Relaxed structures: P63/mmc MoSe2(0001) on F-43m CdS(110)

10 cells of MoSe2(0001) on 4 of CdS(110), with [1-100] along [001]; the film is strained by +2.2% and +0.2% in the plane and −0.4% along its normal. The learned potential PET-MAD placed the film on the substrate, for up to three pairs of terminations. DFT then relaxed up to 6 Å on each side of the interface, with the rest of the substrate held and the rest of the film rigid, and the same atoms of each slab alone.

The strained slab of P63/mmc MoSe2(0001) alone (40 Mo and 80 Se atoms), relaxed in r2SCAN+rVV10:
120
Lattice="0 5.862 0 -16.5803 0 0 0 0 36" pbc="T T F"
Se -14.073 0.089 6.557
Se -10.758 0.09 6.557
Se -7.441 0.09 6.557
Se -4.125 0.09 6.557
Se -0.809 0.09 6.556
Se -15.731 3.021 6.556
Se -12.416 3.021 6.557
Se -9.1 3.021 6.557
Se -5.783 3.022 6.557
Se -2.467 3.021 6.557
Mo -14.073 2.037 8.198
Mo -10.757 2.037 8.198
Mo -7.441 2.038 8.198
Mo -4.125 2.038 8.198
Mo -0.809 2.037 8.198
Mo -15.731 4.968 8.198
Mo -12.415 4.968 8.198
Mo -9.099 4.969 8.198
Mo -5.783 4.969 8.198
Mo -2.467 4.968 8.198
Se -14.073 0.089 9.842
Se -10.758 0.09 9.842
Se -7.441 0.09 9.842
Se -4.125 0.09 9.842
Se -0.809 0.09 9.842
Se -15.731 3.02 9.842
Se -12.416 3.021 9.842
Se -9.1 3.021 9.842
Se -5.783 3.021 9.842
Se -2.467 3.021 9.842
Se -14.073 2.006 13.091
Se -10.757 2.006 13.091
Se -7.441 2.006 13.091
Se -4.125 2.006 13.091
Se -0.809 2.006 13.091
Se -15.731 4.937 13.091
Se -12.415 4.937 13.091
Se -9.099 4.937 13.091
Se -5.783 4.937 13.091
Se -2.467 4.937 13.091
Mo -14.073 0.058 14.737
Mo -10.757 0.058 14.737
Mo -7.441 0.058 14.737
Mo -4.125 0.058 14.737
Mo -0.809 0.058 14.737
Mo -15.731 2.989 14.737
Mo -12.415 2.989 14.737
Mo -9.099 2.989 14.737
Mo -5.783 2.989 14.737
Mo -2.467 2.989 14.737
Se -14.073 2.006 16.383
Se -10.757 2.006 16.383
Se -7.441 2.006 16.383
Se -4.125 2.006 16.383
Se -0.809 2.006 16.383
Se -15.731 4.937 16.383
Se -12.415 4.937 16.383
Se -9.099 4.937 16.383
Se -5.783 4.937 16.383
Se -2.467 4.937 16.383
Se -14.072 0.061 19.626
Se -10.755 0.061 19.626
Se -7.44 0.061 19.626
Se -4.123 0.061 19.626
Se -0.807 0.061 19.626
Se -15.73 2.992 19.626
Se -12.414 2.992 19.626
Se -9.098 2.992 19.626
Se -5.781 2.992 19.626
Se -2.465 2.992 19.626
Mo -14.072 2.009 21.273
Mo -10.755 2.009 21.273
Mo -7.44 2.009 21.273
Mo -4.123 2.009 21.273
Mo -0.807 2.009 21.273
Mo -15.73 4.94 21.273
Mo -12.414 4.94 21.273
Mo -9.098 4.94 21.273
Mo -5.781 4.94 21.273
Mo -2.465 4.94 21.273
Se -14.072 0.061 22.919
Se -10.756 0.061 22.919
Se -7.44 0.061 22.919
Se -4.123 0.061 22.919
Se -0.807 0.061 22.919
Se -15.73 2.992 22.919
Se -12.414 2.992 22.919
Se -9.098 2.992 22.919
Se -5.782 2.992 22.919
Se -2.465 2.992 22.919
Se -14.07 1.99 26.181
Se -10.754 1.99 26.181
Se -7.438 1.99 26.181
Se -4.122 1.99 26.181
Se -0.805 1.99 26.181
Se -15.728 4.921 26.181
Se -12.412 4.921 26.181
Se -9.096 4.921 26.181
Se -5.779 4.921 26.181
Se -2.464 4.921 26.181
Mo -14.069 0.044 27.817
Mo -10.753 0.044 27.817
Mo -7.437 0.044 27.817
Mo -4.121 0.044 27.817
Mo -0.805 0.044 27.817
Mo -15.727 2.975 27.817
Mo -12.411 2.975 27.817
Mo -9.095 2.975 27.817
Mo -5.779 2.975 27.817
Mo -2.463 2.975 27.817
Se -14.068 1.991 29.459
Se -10.752 1.991 29.459
Se -7.435 1.991 29.459
Se -4.119 1.991 29.459
Se -0.803 1.991 29.459
Se -15.726 4.922 29.459
Se -12.41 4.922 29.459
Se -9.094 4.922 29.459
Se -5.777 4.922 29.459
Se -2.461 4.922 29.459
